Relaxed point defects in Ga2BeO4 (Pnma)

Each is one defect in a periodic cell, named by the atoms that it adds and removes. Nearby atoms may have rearranged, and its site needn't be the most stable one. Unless it was free, the lattice is the bulk crystal's, which may come from another functional.

F in place of one O atom (Be16FGa32O63, charge +1), loosely relaxed in r2SCAN:
112
Lattice="0 -5.6938 -9.0928 0 5.6938 -9.0928 9.7509 -5.6938 0" pbc="T T T"
Ga 7.554 -4.28 -15.866
Ga 4.911 -2.853 -15.918
Ga 2.251 -1.594 -15.825
O 5.779 -4.278 -14.902
O 0.619 -1.425 -14.865
O 8.17 -5.824 -14.836
O 8.169 -2.731 -14.845
O 3.322 -2.755 -14.686
O 5.489 -1.421 -14.711
O 3.267 -0.151 -14.731
O 0.897 1.42 -14.658
Be 3.996 -1.426 -13.937
Ga 2.682 -4.299 -13.659
Ga 9.748 -5.695 -13.636
Ga 9.748 -2.847 -13.637
Ga 7.074 -1.417 -13.608
Be 5.795 -4.276 -13.334
O 8.861 -7.12 -12.634
O 6.473 -5.568 -12.556
O 4.273 -4.272 -12.571
O 6.476 -2.972 -12.568
O 1.591 0.137 -12.459
O 9.145 -4.272 -12.426
O 1.592 -2.978 -12.442
O 3.993 -1.41 -12.384
Be 0.914 -4.276 -11.67
Be 0.914 1.43 -11.671
Ga 4.879 -5.69 -11.361
Ga 4.901 -2.829 -11.387
Ga 2.199 -1.403 -11.433
Ga 4.878 0.014 -11.375
Ga 7.557 -4.278 -11.329
Be 8.838 -7.119 -11.068
Be 8.813 -1.442 -11.078
O 5.766 -4.261 -10.357
O 5.765 1.435 -10.363
O 8.167 -8.422 -10.289
O 8.157 -5.829 -10.285
O 8.155 -2.723 -10.282
O 0.616 -1.424 -10.316
O 8.108 -0.134 -10.325
O 0.595 4.293 -10.293
O 3.293 -2.668 -10.213
O 5.483 -1.412 -10.158
O 3.284 -0.107 -10.186
O 3.269 2.99 -10.172
O 5.466 -7.11 -10.139
O 3.263 -5.799 -10.142
O 0.914 -4.298 -10.08
O 0.894 1.432 -10.102
Be 3.942 -7.11 -9.386
Be 3.97 -1.387 -9.41
Ga 2.744 -4.163 -9.232
Ga 7.069 -7.115 -9.059
Ga 0.006 -2.834 -9.111
Ga 9.748 -2.845 -9.091
Ga 7.049 -1.44 -9.053
Ga 0 0.003 -9.1
Ga 2.684 1.425 -9.137
Be 5.792 -4.273 -8.791
Be 5.795 1.421 -8.797
O 8.867 -7.127 -8.089
O 8.87 -1.4 -8.092
O 6.482 -8.673 -8.018
O 6.458 -5.57 -8.014
O 4.248 -4.268 -8.046
O 6.463 -2.978 -8.013
O 6.477 0.127 -8.017
O 4.275 1.427 -8.035
O 9.177 -9.99 -7.888
O 9.142 -4.271 -7.88
O 1.62 -3.016 -7.922
O 1.592 0.119 -7.907
O 1.591 2.71 -7.888
O 3.943 -7.126 -7.813
F 1.582 -5.593 -7.82
O 3.979 -1.421 -7.84
Be 0.877 -4.193 -7.104
Be 0.906 1.402 -7.124
Ga 2.206 -1.417 -6.855
Ga 4.865 -5.693 -6.828
Ga 7.552 -4.275 -6.78
Ga 4.874 -2.844 -6.822
Ga 4.876 -0.001 -6.82
Be 8.839 -7.121 -6.522
Be 8.84 -1.425 -6.52
O 5.759 -4.273 -5.819
O 0.611 -1.433 -5.772
O 8.162 -5.827 -5.744
O 8.164 -2.72 -5.746
O 3.28 -2.722 -5.634
O 5.482 -1.425 -5.606
O 3.284 -0.133 -5.627
O 0.898 1.421 -5.556
Be 3.962 -1.425 -4.848
Ga 2.682 -4.271 -4.586
Ga 0 -0.003 -4.552
Ga 9.745 -2.854 -4.543
Ga 7.07 -1.422 -4.51
Be 5.78 -4.263 -4.253
O 8.855 -7.119 -3.544
O 6.462 -5.558 -3.481
O 4.265 -4.261 -3.496
O 6.463 -2.968 -3.472
O 1.586 -2.968 -3.355
O 9.147 -4.276 -3.324
O 3.974 -1.411 -3.277
O 1.591 0.124 -3.35
Ga 7.535 -4.25 -2.264
Ga 4.866 -2.838 -2.273
Ga 2.189 -1.426 -2.31
Ga 9.617 -5.667 -0.088

F in place of one O atom (Be16FGa32O63, charge +1), loosely relaxed in HSE06:
112
Lattice="0 -5.6938 -9.0928 0 5.6938 -9.0928 9.7509 -5.6938 0" pbc="T T T"
Ga 7.564 -4.283 -15.863
Ga 4.917 -2.852 -15.922
Ga 2.24 -1.597 -15.826
O 5.781 -4.276 -14.907
O 0.615 -1.43 -14.857
O 8.175 -5.828 -14.837
O 8.173 -2.729 -14.847
O 3.324 -2.752 -14.684
O 5.485 -1.425 -14.711
O 3.27 -0.156 -14.725
O 0.896 1.424 -14.654
Be 4 -1.425 -13.936
Ga 2.691 -4.305 -13.655
Ga 9.749 -5.693 -13.637
Ga 9.749 -2.847 -13.637
Ga 7.069 -1.415 -13.607
Be 5.795 -4.276 -13.333
O 8.859 -7.12 -12.64
O 6.469 -5.565 -12.556
O 4.28 -4.271 -12.569
O 6.474 -2.973 -12.571
O 1.589 0.139 -12.455
O 9.148 -4.271 -12.426
O 1.59 -2.981 -12.442
O 3.992 -1.411 -12.377
Be 0.911 -4.277 -11.673
Be 0.911 1.431 -11.672
Ga 4.878 -5.692 -11.359
Ga 4.906 -2.829 -11.387
Ga 2.19 -1.405 -11.432
Ga 4.879 0.017 -11.376
Ga 7.565 -4.279 -11.325
Be 8.84 -7.119 -11.067
Be 8.814 -1.442 -11.079
O 5.768 -4.262 -10.362
O 5.767 1.437 -10.368
O 8.171 -8.42 -10.293
O 8.162 -5.831 -10.287
O 8.156 -2.719 -10.285
O 0.611 -1.422 -10.316
O 8.111 -0.136 -10.328
O 0.589 4.294 -10.293
O 3.299 -2.669 -10.209
O 5.48 -1.411 -10.159
O 3.291 -0.109 -10.185
O 3.269 2.995 -10.17
O 5.463 -7.111 -10.138
O 3.267 -5.8 -10.143
O 0.914 -4.297 -10.077
O 0.894 1.435 -10.097
Be 3.943 -7.108 -9.385
Be 3.973 -1.387 -9.41
Ga 2.748 -4.168 -9.228
Ga 7.065 -7.112 -9.056
Ga 0.009 -2.832 -9.112
Ga 9.749 -2.841 -9.09
Ga 0.002 0.003 -9.1
Ga 2.691 1.425 -9.141
Ga 7.04 -1.444 -9.046
Be 5.789 -4.274 -8.79
Be 5.794 1.422 -8.795
O 8.867 -7.127 -8.095
O 8.866 -1.4 -8.099
O 6.483 -8.675 -8.021
O 6.452 -5.568 -8.013
O 4.252 -4.267 -8.045
O 6.458 -2.983 -8.012
O 6.475 0.13 -8.019
O 4.279 1.428 -8.035
O 9.18 -9.987 -7.891
O 9.146 -4.271 -7.882
O 1.616 -3.016 -7.919
O 1.589 0.121 -7.905
O 1.591 2.704 -7.887
O 3.942 -7.13 -7.807
F 1.577 -5.593 -7.813
O 3.98 -1.42 -7.835
Be 0.873 -4.191 -7.106
Be 0.904 1.401 -7.125
Ga 2.201 -1.416 -6.859
Ga 4.858 -5.694 -6.828
Ga 7.561 -4.276 -6.776
Ga 4.871 -2.845 -6.821
Ga 4.878 0.001 -6.822
Be 8.844 -7.122 -6.522
Be 8.844 -1.425 -6.521
O 5.759 -4.273 -5.826
O 0.609 -1.433 -5.772
O 8.166 -5.831 -5.747
O 8.167 -2.717 -5.747
O 3.283 -2.716 -5.631
O 5.477 -1.423 -5.609
O 3.29 -0.133 -5.627
O 0.903 1.42 -5.55
Be 3.964 -1.424 -4.849
Ga 2.686 -4.271 -4.594
Ga 0.001 -0.005 -4.554
Ga 9.742 -2.858 -4.542
Ga 7.062 -1.421 -4.509
Be 5.775 -4.263 -4.253
O 8.853 -7.12 -3.551
O 6.458 -5.555 -3.485
O 4.265 -4.258 -3.497
O 6.456 -2.97 -3.474
O 1.583 -2.972 -3.354
O 9.15 -4.279 -3.327
O 3.972 -1.412 -3.271
O 1.587 0.125 -3.35
Ga 7.539 -4.25 -2.267
Ga 4.862 -2.837 -2.271
Ga 2.178 -1.426 -2.312
Ga 9.618 -5.666 -0.087

F in place of one O atom (Be16FGa32O63, atomic moments summing to 0.8 μB), loosely relaxed in HSE06:
112
Lattice="0 -5.6938 -9.0928 0 5.6938 -9.0928 9.7509 -5.6938 0" pbc="T T T"
Ga 7.561 -4.28 -15.859
Ga 4.912 -2.853 -15.918
Ga 2.243 -1.6 -15.828
O 5.78 -4.277 -14.9
O 0.614 -1.428 -14.86
O 8.172 -5.828 -14.836
O 8.172 -2.726 -14.844
O 3.325 -2.752 -14.686
O 5.486 -1.421 -14.711
O 3.272 -0.154 -14.727
O 0.896 1.422 -14.658
Be 3.998 -1.425 -13.942
Ga 2.691 -4.3 -13.662
Ga 9.747 -5.696 -13.635
Ga 9.748 -2.846 -13.636
Ga 7.069 -1.416 -13.603
Be 5.793 -4.276 -13.328
O 8.858 -7.121 -12.632
O 6.47 -5.565 -12.556
O 4.277 -4.271 -12.569
O 6.473 -2.975 -12.568
O 1.589 0.138 -12.457
O 9.148 -4.272 -12.428
O 1.589 -2.981 -12.443
O 3.993 -1.41 -12.383
Be 0.911 -4.276 -11.677
Be 0.911 1.429 -11.677
Ga 4.878 -5.692 -11.361
Ga 4.903 -2.83 -11.386
Ga 2.192 -1.405 -11.435
Ga 4.879 0.015 -11.375
Ga 7.563 -4.28 -11.323
Be 8.84 -7.119 -11.062
Be 8.814 -1.442 -11.073
O 5.767 -4.263 -10.355
O 5.767 1.435 -10.362
O 8.169 -8.418 -10.29
O 8.161 -5.831 -10.286
O 8.158 -2.721 -10.284
O 0.611 -1.422 -10.315
O 8.108 -0.138 -10.327
O 0.589 4.292 -10.295
O 3.298 -2.665 -10.213
O 5.48 -1.411 -10.161
O 3.289 -0.109 -10.185
O 3.273 2.991 -10.172
O 5.463 -7.111 -10.141
O 3.266 -5.804 -10.146
O 0.913 -4.296 -10.084
O 0.894 1.431 -10.105
Be 3.945 -7.111 -9.391
Be 3.974 -1.387 -9.415
Ga 2.753 -4.164 -9.238
Ga 7.062 -7.114 -9.052
Ga 0.007 -2.832 -9.112
Ga 9.749 -2.844 -9.092
Ga 0 0.004 -9.101
Ga 2.691 1.426 -9.144
Ga 7.041 -1.442 -9.046
Be 5.79 -4.273 -8.786
Be 5.793 1.421 -8.792
O 8.866 -7.126 -8.089
O 8.868 -1.401 -8.091
O 6.479 -8.676 -8.017
O 6.456 -5.566 -8.013
O 4.254 -4.267 -8.044
O 6.46 -2.982 -8.012
O 6.473 0.129 -8.017
O 4.28 1.426 -8.034
O 9.18 -9.99 -7.89
O 9.146 -4.271 -7.882
O 1.615 -3.014 -7.919
O 1.59 0.122 -7.908
O 1.591 2.703 -7.89
O 3.944 -7.127 -7.815
F 1.578 -5.589 -7.814
O 3.98 -1.419 -7.841
Be 0.871 -4.186 -7.107
Be 0.904 1.401 -7.13
Ga 2.201 -1.415 -6.861
Ga 4.863 -5.693 -6.827
Ga 7.559 -4.275 -6.774
Ga 4.873 -2.844 -6.822
Ga 4.878 0.001 -6.82
Be 8.843 -7.121 -6.517
Be 8.843 -1.425 -6.515
O 5.76 -4.272 -5.818
O 0.608 -1.432 -5.77
O 8.165 -5.83 -5.745
O 8.167 -2.717 -5.746
O 3.283 -2.717 -5.633
O 5.479 -1.424 -5.609
O 3.288 -0.134 -5.627
O 0.901 1.42 -5.557
Be 3.965 -1.425 -4.855
Ga 2.689 -4.27 -4.592
Ga 0.001 -0.004 -4.553
Ga 9.743 -2.857 -4.543
Ga 7.063 -1.422 -4.505
Be 5.777 -4.262 -4.248
O 8.854 -7.119 -3.544
O 6.459 -5.555 -3.482
O 4.268 -4.261 -3.494
O 6.458 -2.971 -3.472
O 1.583 -2.972 -3.356
O 1.588 0.127 -3.352
O 9.15 -4.277 -3.328
O 3.974 -1.413 -3.28
Ga 7.541 -4.251 -2.261
Ga 4.864 -2.837 -2.272
Ga 2.181 -1.426 -2.316
Ga 9.615 -5.666 -0.092
